Relaxed surfaces of PtBeO3 (R-3c)

Miller indices refer to the conventional cell with roughly a = 4.8 Å, c = 13.9 Å. A slab's termination, or an adsorbate's site, needn't be the most stable one. Unless it was free, the lattice is the bulk crystal's, which may come from another functional.

A (01-18) slab (14 Be, 42 O and 14 Pt atoms), relaxed in r2SCAN:
70
Lattice="4.809 0 0 0 12.048 0 0 0 24.9407" pbc="T T F"
O 0.882 2.833 7.507
O 3.927 8.857 7.507
Be 4.756 1.629 7.801
O 3.208 1.682 7.821
Be 0.053 7.653 7.801
O 1.601 7.706 7.821
Pt 0.087 4.559 8.018
Pt 4.722 10.583 8.018
O 0.745 0.322 8.162
O 4.064 6.346 8.162
O 1.889 4.966 8.277
O 2.92 10.99 8.277
Be 2.233 2.86 8.372
Be 2.575 8.884 8.372
Pt 2.385 0.575 9.285
Pt 2.424 6.599 9.285
O 3.847 3.67 9.354
O 0.962 9.694 9.354
O 1.725 2.357 9.872
O 3.084 8.381 9.872
O 4.056 0.946 10.337
O 0.753 6.97 10.337
Pt 4.808 2.747 10.851
O 3.289 5.758 10.898
Pt 0.001 8.771 10.851
O 1.52 11.783 10.898
Be 0.003 5.783 10.959
Be 4.806 11.807 10.959
O 0.797 4.523 11.33
O 4.012 10.547 11.33
O 3.232 3.129 12.036
O 1.577 9.153 12.036
O 0.876 1.889 12.47
Be 2.42 1.889 12.47
Pt 2.404 4.901 12.47
Be 2.389 7.913 12.47
O 3.933 7.913 12.47
Pt 2.404 10.925 12.47
O 3.232 0.65 12.904
O 1.577 6.674 12.904
O 4.012 5.279 13.611
O 0.797 11.303 13.611
O 1.52 4.044 14.042
Be 4.806 4.019 13.982
Be 0.003 10.043 13.982
O 3.289 10.068 14.042
Pt 4.808 1.032 14.09
Pt 0.001 7.056 14.09
O 4.056 2.832 14.603
O 0.753 8.856 14.603
O 1.725 1.421 15.069
O 3.084 7.445 15.069
O 3.847 0.108 15.587
O 0.962 6.132 15.587
Pt 2.385 3.204 15.656
Pt 2.424 9.228 15.656
Be 2.233 0.918 16.569
Be 2.575 6.942 16.569
O 2.92 4.836 16.664
O 1.889 10.86 16.664
O 0.745 3.456 16.778
O 4.064 9.48 16.778
Pt 4.722 5.243 16.923
Pt 0.087 11.267 16.923
O 3.208 2.096 17.12
Be 4.756 2.149 17.14
O 1.601 8.12 17.12
Be 0.053 8.173 17.14
O 0.882 0.945 17.433
O 3.927 6.969 17.433
